Relaxed point defects in AgAl2LiZn3MgO8 (P2)

Each is one defect in a periodic cell, named by the atoms that it adds and removes. Nearby atoms may have rearranged, and its site needn't be the most stable one. Unless it was free, the lattice is the bulk crystal's, which may come from another functional.

O in place of one Al atom (Ag5Al9Li5Mg5O41Zn15, charge -5), loosely relaxed in r2SCAN:
80
Lattice="0.0019 -8.4773 -4.6786 4.6813 0 -9.3509 9.3529 0 4.6911" pbc="T T T"
Zn 4.685 -6.08 -11.523
O 6.135 -7.027 -10.721
O 5.841 -3.326 -10.581
O 8.524 -5.302 -10.243
Ag 4.846 -8.44 -9.69
Zn 11.802 -6.391 -9.256
Zn 7.05 -6.178 -9.291
Al 4.822 -3.9 -9.18
O 8.468 -3.189 -8.439
O 5.73 -5.181 -8.27
O 10.565 -5.178 -8.25
O 3.29 -3.348 -8.305
O 5.672 -2.554 -8.157
O 3.337 -7.375 -8.079
O 12.745 -7.417 -7.883
O 8.056 -7.325 -7.926
Ag 5.22 -0.305 -7.874
Al 2.351 -8.465 -7.074
Zn 4.62 -6.221 -7.051
Li 6.806 -3.752 -7.13
Zn 9.327 -2.103 -7.059
Al 7.009 -8.425 -7.029
Zn 9.397 -6.212 -7.013
Al 11.685 -8.468 -6.936
Li 11.751 -4.132 -6.92
Zn 4.348 -2.686 -6.722
O 1.308 -7.39 -6.16
O 6.066 -7.307 -6.039
O 10.809 -7.225 -6.028
O 3.589 -5.011 -5.987
O 7.883 -1.652 -5.97
O 3.131 -1.202 -5.936
O 8.35 -5.161 -5.731
O 10.435 -3.216 -5.701
O 13.015 -4.968 -5.629
O 5.568 -3.426 -5.406
Ag 8.938 -0.085 -5.014
Ag 9.379 -8.383 -4.733
Zn 7.042 -6.198 -4.694
Al 9.357 -4.166 -4.68
Ag 4.566 -8.176 -4.612
Zn 11.804 -6.12 -4.627
Mg 2.271 -2.277 -4.563
Mg 6.892 -2.348 -4.555
Mg 11.649 -2.076 -4.647
Al 4.461 -4.576 -4.467
Zn 2.07 -6.82 -4.417
O 0.882 -5.29 -3.72
O 3.567 -5.952 -3.592
O 10.33 -5.229 -3.646
O 3.553 -3.306 -3.566
O 5.951 -5.161 -3.499
O 8.339 -3.279 -3.533
O 7.949 -7.352 -3.297
O 6.061 -1.08 -3.302
O 10.668 -0.98 -3.307
Li 2.475 -4.619 -2.467
Zn 4.703 -2.247 -2.406
Zn 4.824 -6.356 -2.259
Zn 9.34 -6.324 -2.331
Li 7.086 -4.258 -2.296
Li 11.552 -4.329 -2.345
Zn 9.371 -2.106 -2.343
O 3.374 -1.152 -1.595
O 7.948 -1.08 -1.373
O 6.111 -7.442 -1.245
O 8.25 -5.238 -1.055
O 5.848 -3.245 -1.067
O 10.316 -3.234 -1.016
Al 4.838 -4.221 0.013
Al 9.276 -4.246 -0.013
Mg 7.015 -2.1 0.002
Mg 2.43 -2.022 -0.024
O 2.566 -0.193 0.723
O 8.277 -3.201 1.012
O 10.675 -1.088 1.336
O 6.098 -1.075 1.374
Zn 9.389 -2.185 2.396
Al 7.075 -0.024 2.391
O 8.026 -1.126 3.357

O in place of one Al atom (Ag5Al9Li5Mg5O41Zn15, charge -2, atomic moments summing to 0.9 μB), loosely relaxed in r2SCAN:
80
Lattice="0.0019 -8.4773 -4.6786 4.6813 0 -9.3509 9.3529 0 4.6911" pbc="T T T"
Zn 4.671 -6.293 -11.711
O 6.031 -7.121 -10.63
O 5.781 -3.231 -10.387
O 8.349 -5.298 -10.276
Al 4.668 -4.166 -9.373
Zn 11.699 -6.389 -9.311
Al 9.429 -4.281 -9.323
Mg 7.092 -2.144 -9.302
Ag 4.918 -0.081 -9.255
Zn 7.002 -6.209 -9.174
O 3.518 -3.209 -8.433
O 8.415 -3.22 -8.385
O 10.473 -5.24 -8.267
O 5.692 -5.09 -8.263
O 3.352 -7.351 -8
O 7.967 -7.399 -7.968
O 12.716 -7.406 -7.962
O 5.885 -1.462 -7.927
O 8.478 -0.154 -7.398
Al 2.401 -8.454 -6.995
Al 11.68 -8.468 -6.999
Zn 9.331 -6.324 -7.047
Zn 4.643 -6.155 -7.012
Li 11.701 -4.231 -6.984
Zn 9.374 -2.061 -7.029
Zn 4.472 -2.366 -6.937
Li 7.095 -3.815 -6.849
O 1.358 -7.326 -6.112
O 10.753 -7.301 -6.054
Ag 6.884 -0.52 -6.131
O 6.01 -7.333 -6.034
O 3.232 -1.091 -5.97
O 3.451 -5.054 -5.946
O 8.386 -5.151 -5.757
O 7.836 -2.219 -5.802
O 13.009 -5.178 -5.736
O 10.488 -3.186 -5.749
O 5.381 -3.338 -5.611
Zn 2.26 -6.176 -4.808
Zn 11.741 -6.271 -4.688
Zn 7.057 -6.131 -4.687
Al 9.417 -4.148 -4.707
Mg 11.661 -2.013 -4.722
Mg 2.383 -2.243 -4.624
Ag 4.755 -0.089 -4.608
Al 4.507 -4.503 -4.506
Ag 4.798 -8.112 -4.411
Mg 6.763 -2.848 -4.287
O 3.898 -6.164 -3.767
O 10.458 -5.199 -3.688
O 6.101 -4.777 -3.693
O 1.029 -5.203 -3.626
O 3.546 -3.341 -3.486
O 8.465 -3.385 -3.426
O 7.996 -7.254 -3.327
O 1.477 -1.139 -3.262
O 10.73 -1.05 -3.321
O 6.051 -1.251 -3.197
Zn 9.372 -6.187 -2.391
Li 11.619 -4.155 -2.445
Al 7.085 -8.409 -2.348
Li 2.393 -4.421 -2.299
Zn 9.415 -2.087 -2.348
Al 7.006 -0.024 -2.328
Li 7.1 -4.379 -2.166
Zn 4.608 -2.261 -2.229
Zn 4.407 -6.774 -1.974
O 6.091 -7.43 -1.295
O 7.989 -1.095 -1.338
O 3.378 -1.002 -1.261
O 8.347 -5.272 -0.966
O 5.792 -3.301 -1.009
O 10.387 -3.214 -0.981
Al 9.353 -4.22 0.03
Mg 7.064 -2.189 -0.021
Ag 9.422 -0.012 0.052
O 8.317 -3.235 1.065
O 6.193 -1.051 1.275
Zn 9.404 -2.176 2.358
O 8.065 -1.045 3.285

O in place of one Al atom (Ag5Al9Li5Mg5O41Zn15, charge -4, atomic moments summing to 0.9 μB), loosely relaxed in r2SCAN:
80
Lattice="0.0019 -8.4773 -4.6786 4.6813 0 -9.3509 9.3529 0 4.6911" pbc="T T T"
Zn 4.709 -6.345 -11.668
O 6.057 -7.153 -10.576
O 5.792 -3.288 -10.45
O 8.394 -5.327 -10.234
Al 4.686 -4.169 -9.384
Mg 7.074 -2.182 -9.354
Zn 11.728 -6.4 -9.294
Al 9.454 -4.28 -9.317
Zn 7.021 -6.228 -9.161
O 3.515 -3.247 -8.436
O 8.441 -3.195 -8.417
O 10.505 -5.227 -8.255
O 5.708 -5.083 -8.264
O 8.023 -7.43 -7.985
O 12.737 -7.433 -7.959
O 3.288 -7.294 -8.025
O 5.91 -1.591 -7.979
O 8.545 -0.179 -7.284
Al 2.342 -8.415 -7.036
Zn 9.339 -6.314 -7.046
Zn 4.637 -6.151 -7.029
Li 11.719 -4.205 -6.976
Zn 4.499 -2.342 -6.952
Zn 9.388 -2.004 -7.048
Li 7.09 -3.767 -6.859
O 1.296 -7.27 -6.172
O 6.035 -7.304 -6.109
O 10.77 -7.3 -6.073
O 3.211 -1.11 -5.975
Ag 6.951 -0.646 -5.998
O 3.441 -5.086 -5.936
O 8.365 -5.187 -5.784
O 10.555 -3.166 -5.788
O 13.019 -5.185 -5.743
O 8.02 -2.519 -5.663
O 5.335 -3.325 -5.574
Zn 2.26 -6.251 -4.79
Al 9.24 -3.927 -4.825
Zn 11.668 -6.169 -4.702
Zn 7.022 -6.145 -4.719
Mg 11.703 -2.018 -4.728
Ag 9.39 -8.387 -4.638
Mg 2.371 -2.23 -4.616
Ag 4.717 -0.07 -4.6
Ag 4.696 -8.133 -4.526
Al 4.46 -4.508 -4.476
Mg 6.726 -2.871 -4.249
O 10.376 -5.069 -3.775
O 6.072 -4.802 -3.697
O 3.772 -6.032 -3.634
O 0.995 -5.243 -3.632
O 3.533 -3.296 -3.472
O 7.976 -7.215 -3.318
O 8.4 -3.428 -3.295
O 1.427 -1.107 -3.304
O 10.731 -1.078 -3.318
O 6.049 -1.255 -3.175
Zn 9.34 -6.061 -2.466
Li 11.615 -4.159 -2.465
Li 2.485 -4.571 -2.373
Al 7.106 -8.406 -2.335
Zn 9.411 -2.113 -2.332
Al 7.024 -0.02 -2.345
Al 11.684 -0.005 -2.328
Li 7.072 -4.395 -2.16
Zn 4.598 -2.232 -2.217
Zn 4.391 -6.848 -1.978
O 6.119 -7.426 -1.271
O 8.007 -1.079 -1.335
O 3.308 -1 -1.327
O 8.331 -5.259 -0.957
O 5.801 -3.29 -1.014
O 10.398 -3.23 -0.964
Al 9.352 -4.231 0.041
Mg 7.074 -2.171 -0.02
Ag 0.433 -0.028 0.172
O 8.328 -3.225 1.061
O 6.263 -1.048 1.287
Zn 9.4 -2.164 2.374
O 8.114 -1.006 3.319

Li in place of one O atom (Ag5Al10Li6Mg5O39Zn15, charge +1), relaxed in r2SCAN:
80
Lattice="0.0019 -8.4773 -4.6786 4.6813 0 -9.3509 9.3529 0 4.6911" pbc="T T T"
Zn 4.6 -6.375 -11.776
O 6.28 -7.173 -10.939
O 8.361 -5.332 -10.381
O 5.802 -3.328 -10.417
Ag 4.849 -8.341 -9.516
Al 4.712 -4.297 -9.365
Ag 9.341 -8.47 -9.322
Al 9.374 -4.308 -9.341
Zn 7.078 -6.381 -9.243
Mg 7.041 -2.221 -9.237
O 3.664 -3.286 -8.367
O 5.738 -5.278 -8.299
O 10.424 -5.263 -8.283
O 8.316 -3.346 -8.295
O 3.37 -7.443 -8.009
O 12.632 -7.409 -8.04
O 6.052 -1.148 -7.955
O 7.959 -7.378 -7.838
Al 7.103 -0.039 -7.079
Zn 4.682 -6.343 -6.977
Zn 9.39 -6.317 -6.964
Li 7.033 -4.317 -6.975
Li 11.689 -4.327 -6.999
Zn 4.683 -2.247 -7.016
Zn 9.373 -2.234 -7.016
O 1.408 -7.384 -6.132
O 3.353 -1.108 -6.082
O 10.762 -7.394 -6.03
O 7.978 -1.162 -6.047
O 5.916 -7.492 -5.911
O 8.292 -5.269 -5.698
O 13.028 -5.275 -5.732
O 3.627 -5.192 -5.743
O 5.743 -3.285 -5.716
O 10.402 -3.31 -5.719
Mg 2.376 -2.192 -4.811
Zn 2.41 -6.396 -4.712
Zn 6.985 -6.342 -4.67
Al 9.351 -4.285 -4.672
Al 4.679 -4.238 -4.673
Mg 7.025 -2.205 -4.677
Mg 11.674 -2.23 -4.668
Zn 11.724 -6.345 -4.65
Ag 4.258 -8.147 -4.242
O 1.053 -5.326 -3.71
O 3.664 -3.188 -3.657
O 5.726 -5.207 -3.622
O 10.426 -5.25 -3.64
O 8.304 -3.293 -3.647
O 7.983 -7.401 -3.319
O 1.479 -1.298 -3.255
O 10.739 -1.188 -3.285
O 6.082 -1.106 -3.334
Zn 4.69 -6.365 -2.395
Zn 9.354 -6.331 -2.366
Li 11.688 -4.304 -2.352
Al 11.691 -0.034 -2.356
Li 7.035 -4.296 -2.344
Li 2.402 -2.709 -2.35
Zn 4.823 -2.184 -2.32
Zn 9.325 -2.223 -2.337
Al 2.399 -0.058 -2.34
Al 6.97 -0.038 -2.239
Li 2.142 -5.095 -2.147
O 6.061 -7.374 -1.389
O 3.315 -1.226 -1.334
O 7.943 -1.195 -1.333
O 8.315 -5.246 -1.078
O 10.412 -3.289 -1.051
O 5.738 -3.32 -1.019
Ag 0.027 -0.082 -0.088
Zn 7.013 -6.304 -0.038
Al 9.372 -4.289 -0.031
Mg 6.99 -2.225 0.031
Ag 9.408 -0.117 0.046
O 8.306 -3.332 1.03
O 5.967 -1.094 1.296
Zn 9.262 -2.242 2.34
Al 6.976 -0.032 2.3
O 7.899 -1.198 3.265

Li in place of one O atom (Ag5Al10Li6Mg5O39Zn15, charge +3), relaxed in r2SCAN:
80
Lattice="0.0019 -8.4773 -4.6786 4.6813 0 -9.3509 9.3529 0 4.6911" pbc="T T T"
Zn 4.608 -6.356 -11.778
O 6.365 -7.105 -11.008
O 8.371 -5.255 -10.351
O 5.796 -3.344 -10.439
Al 4.713 -4.321 -9.398
Al 9.382 -4.244 -9.282
Mg 7.004 -2.245 -9.252
Zn 7.117 -6.352 -9.245
O 3.658 -3.331 -8.384
O 5.762 -5.277 -8.333
O 10.433 -5.237 -8.272
O 8.304 -3.296 -8.266
O 3.384 -7.474 -8.033
O 12.664 -7.419 -8.019
O 6.018 -1.17 -7.972
O 8.016 -7.389 -7.901
Zn 4.712 -6.361 -7.054
Zn 9.411 -6.32 -6.968
Li 7.05 -4.332 -6.986
Li 11.692 -4.314 -6.988
Zn 4.643 -2.34 -7.038
Zn 9.373 -2.258 -6.965
Al 6.757 -0.256 -6.734
O 1.382 -7.415 -6.165
O 3.396 -1.114 -6.084
O 6.007 -7.435 -6.012
O 10.771 -7.413 -6.04
O 7.961 -1.206 -5.986
O 3.663 -5.255 -5.76
O 8.314 -5.262 -5.713
O 13.027 -5.301 -5.747
O 5.743 -3.306 -5.722
O 10.417 -3.319 -5.702
Zn 2.137 -6.087 -5.034
Mg 2.37 -2.205 -4.832
Ag 4.842 -0.047 -4.799
Zn 11.73 -6.362 -4.669
Zn 7.028 -6.347 -4.709
Al 4.679 -4.266 -4.688
Al 9.38 -4.309 -4.668
Mg 11.695 -2.241 -4.68
Mg 7.051 -2.314 -4.622
Ag 9.398 -0.083 -4.607
O 1.031 -5.283 -3.71
O 5.73 -5.243 -3.651
O 3.668 -3.216 -3.676
O 10.443 -5.284 -3.636
O 8.335 -3.347 -3.608
O 7.95 -7.403 -3.321
O 1.463 -1.318 -3.3
O 10.791 -1.236 -3.259
O 6.111 -1.126 -3.345
Li 11.676 -4.251 -2.465
Zn 9.306 -6.323 -2.404
Li 2.38 -2.731 -2.379
Zn 4.821 -2.218 -2.351
Al 2.369 -0.075 -2.398
Al 11.712 -0.044 -2.354
Li 7.134 -4.235 -2.307
Zn 9.352 -2.231 -2.332
Al 7.04 -0.04 -2.287
Zn 4.987 -6.063 -2.135
Li 2.153 -5.095 -2.15
O 3.259 -1.251 -1.373
O 6.074 -7.388 -1.332
O 7.958 -1.208 -1.348
O 8.309 -5.257 -1.07
O 10.436 -3.339 -1.066
O 5.738 -3.296 -1.014
Zn 7.042 -6.293 0.031
Al 9.329 -4.251 -0.032
Mg 6.999 -2.198 0.043
Ag 4.529 -0.067 0.041
Ag 9.396 -0.086 0.032
O 8.283 -3.313 1.029
O 5.964 -1.103 1.362
Zn 9.265 -2.247 2.335
Al 6.986 -0.031 2.334
O 7.91 -1.209 3.263
Ag 9.343 -0.078 4.585

Li in place of one O atom (Ag5Al10Li6Mg5O39Zn15, charge +2, atomic moments summing to 0.6 μB), relaxed in r2SCAN:
80
Lattice="0.0019 -8.4773 -4.6786 4.6813 0 -9.3509 9.3529 0 4.6911" pbc="T T T"
Zn 4.605 -6.371 -11.773
O 6.33 -7.164 -10.986
O 8.373 -5.327 -10.38
O 5.806 -3.335 -10.428
Ag 4.858 -8.373 -9.529
Al 4.718 -4.306 -9.378
Ag 9.339 -8.463 -9.294
Zn 7.091 -6.379 -9.25
Al 9.388 -4.302 -9.331
Mg 7.044 -2.247 -9.256
O 3.672 -3.304 -8.367
O 5.755 -5.283 -8.318
O 10.434 -5.271 -8.287
O 8.32 -3.348 -8.295
O 3.378 -7.452 -8.022
O 12.647 -7.42 -8.026
O 6.057 -1.164 -7.986
O 7.959 -7.377 -7.842
Zn 4.709 -6.361 -7.022
Zn 9.403 -6.327 -6.965
Li 7.044 -4.329 -6.982
Li 11.696 -4.334 -7.003
Zn 4.682 -2.267 -7.026
Zn 9.393 -2.272 -7.013
Al 7.047 -0.121 -7.016
O 1.399 -7.419 -6.158
O 3.371 -1.118 -6.086
O 10.766 -7.411 -6.033
O 8.002 -1.192 -6.045
O 5.92 -7.5 -5.926
O 8.305 -5.272 -5.707
O 13.036 -5.289 -5.737
O 3.651 -5.242 -5.74
O 5.747 -3.3 -5.721
O 10.417 -3.327 -5.718
Zn 2.293 -6.302 -4.851
Mg 2.385 -2.206 -4.819
Zn 7.017 -6.363 -4.704
Zn 11.726 -6.356 -4.662
Al 4.687 -4.254 -4.678
Al 9.364 -4.297 -4.673
Mg 7.038 -2.234 -4.669
Mg 11.686 -2.242 -4.672
Ag 4.295 -8.162 -4.294
O 1.048 -5.322 -3.718
O 3.67 -3.217 -3.656
O 5.726 -5.254 -3.643
O 10.435 -5.266 -3.64
O 8.312 -3.314 -3.642
O 7.975 -7.415 -3.327
O 1.491 -1.319 -3.27
O 10.751 -1.205 -3.289
O 6.085 -1.113 -3.349
Zn 9.34 -6.338 -2.394
Li 11.69 -4.293 -2.394
Li 2.407 -2.728 -2.355
Al 2.408 -0.078 -2.37
Al 11.696 -0.049 -2.357
Zn 4.828 -6.283 -2.287
Li 7.077 -4.284 -2.339
Zn 4.827 -2.189 -2.325
Zn 9.335 -2.228 -2.34
Al 6.977 -0.049 -2.251
Li 2.175 -5.107 -2.179
O 6.085 -7.407 -1.36
O 3.324 -1.216 -1.327
O 7.943 -1.205 -1.342
O 8.32 -5.262 -1.087
O 10.426 -3.309 -1.06
O 5.743 -3.323 -1.026
Zn 7.041 -6.307 -0.014
Al 9.358 -4.281 -0.042
Mg 6.983 -2.216 0.029
Ag 9.411 -0.134 0.04
O 8.297 -3.331 1.018
O 5.938 -1.075 1.298
Zn 9.272 -2.258 2.328
Al 6.991 -0.052 2.303
O 7.908 -1.224 3.251
Ag 9.35 -0.057 4.593

Li in place of one Al atom (Ag5Al9Li6Mg5O40Zn15, charge -2), relaxed in r2SCAN:
80
Lattice="0.0019 -8.4773 -4.6786 4.6813 0 -9.3509 9.3529 0 4.6911" pbc="T T T"
Zn 4.718 -6.291 -11.685
O 6.05 -7.187 -10.682
O 5.74 -3.296 -10.408
Ag 4.748 -8.408 -9.448
Zn 7.031 -6.266 -9.35
Al 4.677 -4.229 -9.339
Mg 7.039 -2.208 -9.335
Ag 4.792 -0.117 -9.256
O 5.733 -5.156 -8.257
O 10.45 -5.201 -8.291
O 3.58 -3.288 -8.316
O 8.359 -3.277 -8.335
O 3.299 -7.349 -7.964
O 12.668 -7.337 -7.963
O 6.026 -1.335 -7.993
O 8.005 -7.314 -7.948
Al 7.018 -8.46 -7.034
Al 11.717 -8.469 -6.998
Zn 4.676 -6.27 -7.01
Zn 9.374 -6.263 -7.008
Li 7.016 -4.164 -7.006
Li 11.71 -4.241 -6.989
Zn 4.681 -2.206 -6.994
Zn 9.354 -2.17 -7.009
Li 7.008 -0.034 -6.998
O 1.351 -7.337 -6.081
O 6.061 -7.339 -6.062
O 10.755 -7.322 -6.047
O 8.003 -1.319 -6.006
O 3.251 -1.152 -6.023
O 3.601 -5.192 -5.741
O 8.312 -5.195 -5.718
O 12.969 -5.175 -5.713
O 5.693 -3.293 -5.658
O 10.45 -3.284 -5.698
Ag 9.251 -0.096 -4.761
Ag 9.37 -8.475 -4.669
Zn 2.312 -6.314 -4.653
Zn 6.998 -6.269 -4.683
Zn 11.723 -6.271 -4.66
Al 9.364 -4.224 -4.672
Mg 2.332 -2.202 -4.661
Mg 6.993 -2.2 -4.672
Mg 11.702 -2.164 -4.666
Ag 4.611 -8.414 -4.615
Al 4.649 -4.273 -4.647
O 1.019 -5.169 -3.66
O 5.74 -5.201 -3.606
O 10.397 -5.216 -3.621
O 3.603 -3.283 -3.617
O 8.304 -3.286 -3.608
O 7.964 -7.328 -3.3
O 3.314 -7.225 -3.335
O 1.391 -1.14 -3.297
O 6.058 -1.14 -3.283
O 10.755 -1.101 -3.3
Zn 9.359 -2.164 -2.365
Al 7.015 -8.468 -2.332
Zn 4.645 -6.337 -2.327
Zn 9.344 -6.28 -2.334
Li 2.336 -4.336 -2.323
Li 7.009 -4.265 -2.341
Li 11.693 -4.251 -2.331
Zn 4.673 -2.199 -2.338
Al 2.335 -0.001 -2.324
O 6.079 -7.337 -1.354
O 3.287 -1.154 -1.386
O 7.97 -1.115 -1.385
O 8.292 -5.197 -1.05
O 3.676 -5.191 -1.029
O 5.765 -3.25 -1.042
O 10.384 -3.235 -1.038
Zn 7.037 -6.309 0.016
Al 4.727 -4.237 -0.001
Al 9.334 -4.217 -0.008
Mg 7.022 -2.152 -0.01
O 8.299 -3.226 1.028
O 6.096 -1.131 1.365
Zn 9.36 -2.199 2.373
O 7.971 -1.117 3.308

Li in place of one Al atom (Ag5Al9Li6Mg5O40Zn15, charge -1, atomic moments summing to 0.9 μB), relaxed in r2SCAN:
80
Lattice="0.0019 -8.4773 -4.6786 4.6813 0 -9.3509 9.3529 0 4.6911" pbc="T T T"
Zn 4.713 -6.279 -11.689
O 6.059 -7.209 -10.701
O 5.736 -3.285 -10.403
Ag 4.757 -8.403 -9.453
Zn 7.028 -6.259 -9.356
Al 4.677 -4.231 -9.341
Mg 7.039 -2.213 -9.339
Ag 4.784 -0.097 -9.262
O 5.733 -5.17 -8.268
O 10.442 -5.209 -8.297
O 3.587 -3.283 -8.315
O 8.349 -3.279 -8.33
O 3.308 -7.351 -7.976
O 7.993 -7.323 -7.961
O 12.678 -7.348 -7.97
O 6.019 -1.315 -7.997
Al 2.344 -8.474 -7.007
Al 7.012 -8.46 -7.027
Al 11.708 -8.468 -7.004
Zn 4.676 -6.268 -7.009
Zn 9.366 -6.265 -7.01
Li 2.342 -4.253 -7.021
Li 11.707 -4.251 -6.989
Li 7.014 -4.187 -7.006
Zn 4.677 -2.216 -6.994
Zn 9.36 -2.197 -7.01
Li 7.012 -0.05 -6.997
O 1.36 -7.346 -6.065
O 10.75 -7.322 -6.054
O 6.05 -7.346 -6.047
O 8.014 -1.309 -6.007
O 3.269 -1.132 -6.029
O 3.603 -5.201 -5.733
O 8.311 -5.201 -5.718
O 12.975 -5.186 -5.712
O 5.699 -3.289 -5.671
O 10.445 -3.284 -5.699
Ag 9.248 -0.075 -4.758
Zn 2.317 -6.303 -4.651
Zn 7.008 -6.272 -4.676
Zn 11.711 -6.273 -4.664
Al 4.655 -4.267 -4.653
Al 9.362 -4.229 -4.67
Mg 2.335 -2.194 -4.668
Mg 6.997 -2.208 -4.67
Mg 11.698 -2.172 -4.665
Ag 4.603 -8.411 -4.597
O 1.028 -5.177 -3.653
O 5.737 -5.204 -3.608
O 10.398 -5.217 -3.619
O 3.615 -3.269 -3.623
O 8.306 -3.28 -3.611
O 7.968 -7.331 -3.292
O 3.312 -7.243 -3.319
O 1.4 -1.14 -3.293
O 6.052 -1.12 -3.304
O 10.745 -1.1 -3.308
Zn 9.359 -2.169 -2.356
Al 7.019 -8.469 -2.326
Zn 4.654 -6.315 -2.325
Zn 9.351 -6.282 -2.332
Li 2.336 -4.306 -2.329
Li 7.015 -4.265 -2.336
Zn 4.675 -2.192 -2.337
O 6.065 -7.346 -1.351
O 3.297 -1.129 -1.362
O 7.962 -1.119 -1.386
O 3.665 -5.192 -1.036
O 8.298 -5.205 -1.045
O 5.754 -3.243 -1.04
O 10.389 -3.236 -1.035
Zn 7.036 -6.305 0.014
Al 4.72 -4.238 -0.002
Al 9.339 -4.219 -0.005
Mg 7.021 -2.154 -0.003
Ag 9.368 -0.007 0.008
O 8.298 -3.233 1.032
O 6.077 -1.116 1.368
Zn 9.359 -2.202 2.363
O 7.975 -1.119 3.316

Ag in place of one O atom (Ag6Al10Li5Mg5O39Zn15, charge +1), loosely relaxed in r2SCAN:
80
Lattice="0.0019 -8.4773 -4.6786 4.6813 0 -9.3509 9.3529 0 4.6911" pbc="T T T"
Zn 4.654 -6.305 -11.676
O 6.092 -7.403 -10.718
O 8.365 -5.249 -10.362
O 5.744 -3.253 -10.382
Al 4.683 -4.237 -9.357
Ag 4.715 -0.053 -9.359
Ag 9.266 -8.427 -9.336
Zn 7.034 -6.307 -9.266
Al 9.383 -4.242 -9.307
Mg 7.035 -2.183 -9.337
O 3.6 -3.262 -8.364
O 5.733 -5.204 -8.301
O 10.422 -5.227 -8.268
O 8.309 -3.27 -8.308
O 3.306 -7.343 -7.963
O 6.018 -1.247 -7.952
O 12.697 -7.382 -7.933
O 7.918 -7.335 -7.855
Zn 4.706 -6.305 -7.022
Zn 9.366 -6.297 -6.973
Li 11.698 -4.25 -6.977
Li 7.026 -4.214 -6.999
Zn 4.62 -2.286 -7.001
Zn 9.375 -2.209 -7.014
Al 6.96 -0.216 -6.931
O 1.239 -7.407 -6.241
O 3.273 -1.166 -6.062
O 10.743 -7.354 -6.031
O 7.961 -1.255 -5.977
O 5.918 -7.434 -5.938
O 3.637 -5.092 -5.832
O 8.303 -5.188 -5.726
O 13.002 -5.224 -5.712
O 5.722 -3.251 -5.694
O 10.42 -3.258 -5.717
Zn 2.23 -6.216 -5.162
Zn 7.006 -6.292 -4.746
Zn 11.7 -6.297 -4.657
Al 4.68 -4.227 -4.665
Al 9.363 -4.222 -4.68
Mg 2.354 -2.232 -4.713
Mg 11.683 -2.154 -4.689
Mg 7 -2.248 -4.594
Ag 4.655 -0.111 -4.648
Ag 4.27 -8.132 -4.268
O 1.021 -5.215 -3.682
O 10.407 -5.203 -3.64
O 5.849 -5.09 -3.635
O 3.633 -3.268 -3.607
O 8.344 -3.258 -3.607
O 7.908 -7.346 -3.346
O 1.457 -1.242 -3.295
O 6.065 -1.156 -3.254
O 10.736 -1.114 -3.313
Ag 2.897 -6.345 -2.892
Zn 9.25 -6.251 -2.437
Li 11.669 -4.164 -2.436
Al 2.355 -0.047 -2.368
Li 7.099 -4.132 -2.314
Li 2.299 -3.934 -2.325
Zn 4.668 -2.169 -2.276
Zn 9.358 -2.142 -2.328
Al 11.687 -0.013 -2.32
Zn 5.175 -6.201 -2.233
Al 6.955 -0.015 -2.243
O 3.33 -1.065 -1.29
O 7.952 -1.143 -1.328
O 6.205 -7.419 -1.23
O 8.29 -5.201 -1.061
O 5.73 -3.27 -1.011
O 10.397 -3.268 -1.05
Al 9.32 -4.211 -0.021
Mg 6.97 -2.152 0.035
Zn 7.102 -6.267 0.099
Ag 9.395 -0.076 0.06
O 8.274 -3.26 1.036
O 5.968 -1.054 1.336
Zn 9.345 -2.212 2.336
Al 7.025 -0.033 2.322
O 7.967 -1.176 3.26

Ag in place of one O atom (Ag6Al10Li5Mg5O39Zn15, charge +3), loosely relaxed in r2SCAN:
80
Lattice="0.0019 -8.4773 -4.6786 4.6813 0 -9.3509 9.3529 0 4.6911" pbc="T T T"
Zn 4.685 -6.273 -11.726
O 6.305 -7.269 -10.94
O 5.732 -3.271 -10.397
Ag 9.328 -8.47 -9.422
Al 4.678 -4.271 -9.39
Zn 7.079 -6.259 -9.307
Al 9.353 -4.156 -9.259
Mg 6.947 -2.18 -9.327
Zn 11.773 -6.232 -9.189
O 3.559 -3.333 -8.385
O 5.739 -5.222 -8.327
O 10.403 -5.164 -8.262
O 8.273 -3.185 -8.284
O 3.363 -7.383 -8.041
O 12.73 -7.396 -7.95
O 7.971 -7.348 -7.955
O 5.897 -1.302 -7.91
Al 2.306 -8.427 -7.09
Zn 4.721 -6.331 -7.053
Al 11.688 -8.475 -7.017
Zn 9.348 -6.274 -6.992
Li 7.002 -4.219 -7.002
Li 11.695 -4.234 -6.959
Zn 4.492 -2.406 -6.998
Zn 9.329 -2.194 -6.941
Al 6.53 -0.504 -6.543
O 1.289 -7.255 -6.249
O 10.737 -7.333 -6.075
O 6.015 -7.396 -6.01
O 3.286 -1.127 -6.035
O 7.872 -1.317 -5.878
O 13.012 -5.258 -5.749
O 3.681 -5.248 -5.72
O 8.284 -5.161 -5.738
O 5.673 -3.253 -5.668
O 10.416 -3.232 -5.705
Zn 2.005 -5.876 -5.17
Ag 9.346 -8.464 -4.68
Ag 0.215 -8.366 -4.683
Zn 7.015 -6.278 -4.734
Zn 11.705 -6.305 -4.695
Al 9.373 -4.232 -4.69
Mg 2.314 -2.191 -4.666
Mg 11.702 -2.136 -4.7
Ag 4.714 -0.165 -4.71
Al 4.651 -4.241 -4.631
Mg 6.989 -2.375 -4.485
O 1.053 -5.175 -3.656
O 10.42 -5.222 -3.67
O 5.774 -5.151 -3.602
O 3.603 -3.26 -3.602
O 8.359 -3.332 -3.546
O 7.917 -7.3 -3.324
O 1.394 -1.144 -3.311
O 6.037 -1.122 -3.28
O 10.752 -1.135 -3.301
Ag 3.186 -7.062 -3.239
Li 11.601 -4.164 -2.531
Zn 9.218 -6.164 -2.442
Al 7.061 -8.414 -2.273
Li 2.321 -4.186 -2.306
Zn 4.62 -2.177 -2.303
Zn 9.394 -2.164 -2.32
Al 7.025 -0.001 -2.305
Li 7.154 -4.12 -2.228
Zn 5.138 -5.917 -2.007
O 7.952 -1.17 -1.369
O 3.215 -1.022 -1.317
O 6.161 -7.298 -1.237
O 3.67 -5.159 -1.024
O 8.289 -5.166 -1
O 10.437 -3.309 -1.031
O 5.697 -3.178 -0.977
Al 9.304 -4.157 0.037
Ag 4.658 -0.265 0.021
Mg 7.02 -2.12 0.073
O 8.281 -3.207 1.089
O 6.01 -1.018 1.457
Zn 9.358 -2.152 2.387
O 8.016 -1.066 3.343
